Relaxed structures from a DFT study of CHCO adsorbed on W(110)

They can include metastable forms and reference structures, such as a clean host or a free molecule. Learned potentials proposed many of the starting structures, and made any amorphous part.

A slab (C2HOW64), relaxed in rev-vdW-DF2 with the first 32 atoms held:
68
Lattice="10.9878 0 0 -3.6626 10.3594 0 0 0 22.5" pbc="T T F"
W 0 0 6
W 2.747 0 6
W 5.494 0 6
W 8.241 0 6
W -0.916 2.59 6
W 1.831 2.59 6
W 4.578 2.59 6
W 7.325 2.59 6
W -1.831 5.18 6
W 0.916 5.18 6
W 3.663 5.18 6
W 6.41 5.18 6
W -2.747 7.769 6
W 0 7.769 6
W 2.747 7.769 6
W 5.494 7.769 6
W 0.916 1.295 8.243
W 3.663 1.295 8.243
W 6.41 1.295 8.243
W 9.156 1.295 8.243
W 0 3.885 8.243
W 2.747 3.885 8.243
W 5.494 3.885 8.243
W 8.241 3.885 8.243
W -0.916 6.475 8.243
W 1.831 6.475 8.243
W 4.578 6.475 8.243
W 7.325 6.475 8.243
W -1.831 9.064 8.243
W 0.916 9.064 8.243
W 3.663 9.064 8.243
W 6.41 9.064 8.243
W 2.758 0.017 10.464
W 5.496 -0.001 10.491
W -0.913 2.588 10.486
W 1.828 2.594 10.486
W 4.575 2.592 10.493
W 7.327 2.588 10.491
W 0.903 5.189 10.495
W 3.658 5.182 10.486
W 6.397 5.163 10.463
W 9.148 5.18 10.493
W -2.737 7.763 10.503
W -0.003 7.778 10.492
W 2.749 7.768 10.486
W 5.501 7.765 10.498
W -3.656 10.353 10.498
W 4.582 10.356 10.489
W 3.651 1.282 12.643
W 5.501 3.9 12.643
W 8.236 3.878 12.643
W 0.921 9.071 12.643
W 0.902 1.312 12.656
W 6.408 1.296 12.658
W 9.162 1.282 12.654
W 0.002 3.862 12.658
W 2.75 3.883 12.654
W 7.285 6.443 12.676
W 1.853 6.479 12.658
W 4.557 6.481 12.656
W -1.816 9.112 12.676
W 3.676 9.063 12.654
W 6.402 9.069 12.715
W -0.855 6.432 12.772
C -2.17 7.362 14.142
C 7.665 8.175 14.254
O -1.291 6.74 14.878
H 7.304 8.428 15.265

A slab (C2HOW64), relaxed in rev-vdW-DF2 with the first 32 atoms held:
68
Lattice="10.9878 0 0 -3.6626 10.3594 0 0 0 22.5" pbc="T T F"
W 0 0 6
W 2.747 0 6
W 5.494 0 6
W 8.241 0 6
W -0.916 2.59 6
W 1.831 2.59 6
W 4.578 2.59 6
W 7.325 2.59 6
W -1.831 5.18 6
W 0.916 5.18 6
W 3.663 5.18 6
W 6.41 5.18 6
W -2.747 7.769 6
W 0 7.769 6
W 2.747 7.769 6
W 5.494 7.769 6
W 0.916 1.295 8.243
W 3.663 1.295 8.243
W 6.41 1.295 8.243
W 9.156 1.295 8.243
W 0 3.885 8.243
W 2.747 3.885 8.243
W 5.494 3.885 8.243
W 8.241 3.885 8.243
W -0.916 6.475 8.243
W 1.831 6.475 8.243
W 4.578 6.475 8.243
W 7.325 6.475 8.243
W -1.831 9.064 8.243
W 0.916 9.064 8.243
W 3.663 9.064 8.243
W 6.41 9.064 8.243
W 2.737 0.007 10.481
W 5.499 0.009 10.478
W 10.98 0 10.485
W 1.83 2.592 10.48
W 4.578 2.59 10.484
W 7.327 2.592 10.495
W 10.068 2.587 10.494
W -1.833 5.182 10.486
W 0.898 5.178 10.48
W 3.674 5.175 10.475
W 6.418 5.181 10.49
W -2.733 7.757 10.507
W 0 7.765 10.499
W 2.752 7.776 10.499
W 5.495 7.775 10.495
W 4.577 10.353 10.499
W 6.397 1.298 12.648
W 0.004 3.895 12.629
W 1.965 6.406 12.641
W -1.895 9.125 12.643
W 0.903 1.302 12.653
W 3.649 1.303 12.656
W 9.132 1.268 12.656
W 2.767 3.889 12.653
W 5.502 3.881 12.66
W 8.255 3.896 12.654
W 4.651 6.439 12.661
W 7.347 6.475 12.666
W 3.598 9.017 12.737
W 6.369 9.05 12.669
W 0.841 9.153 12.667
W -0.86 6.522 12.842
C 0.665 7.495 14.099
C 1.993 8.021 14.225
O -0.289 6.91 14.825
H 2.445 8.165 15.215
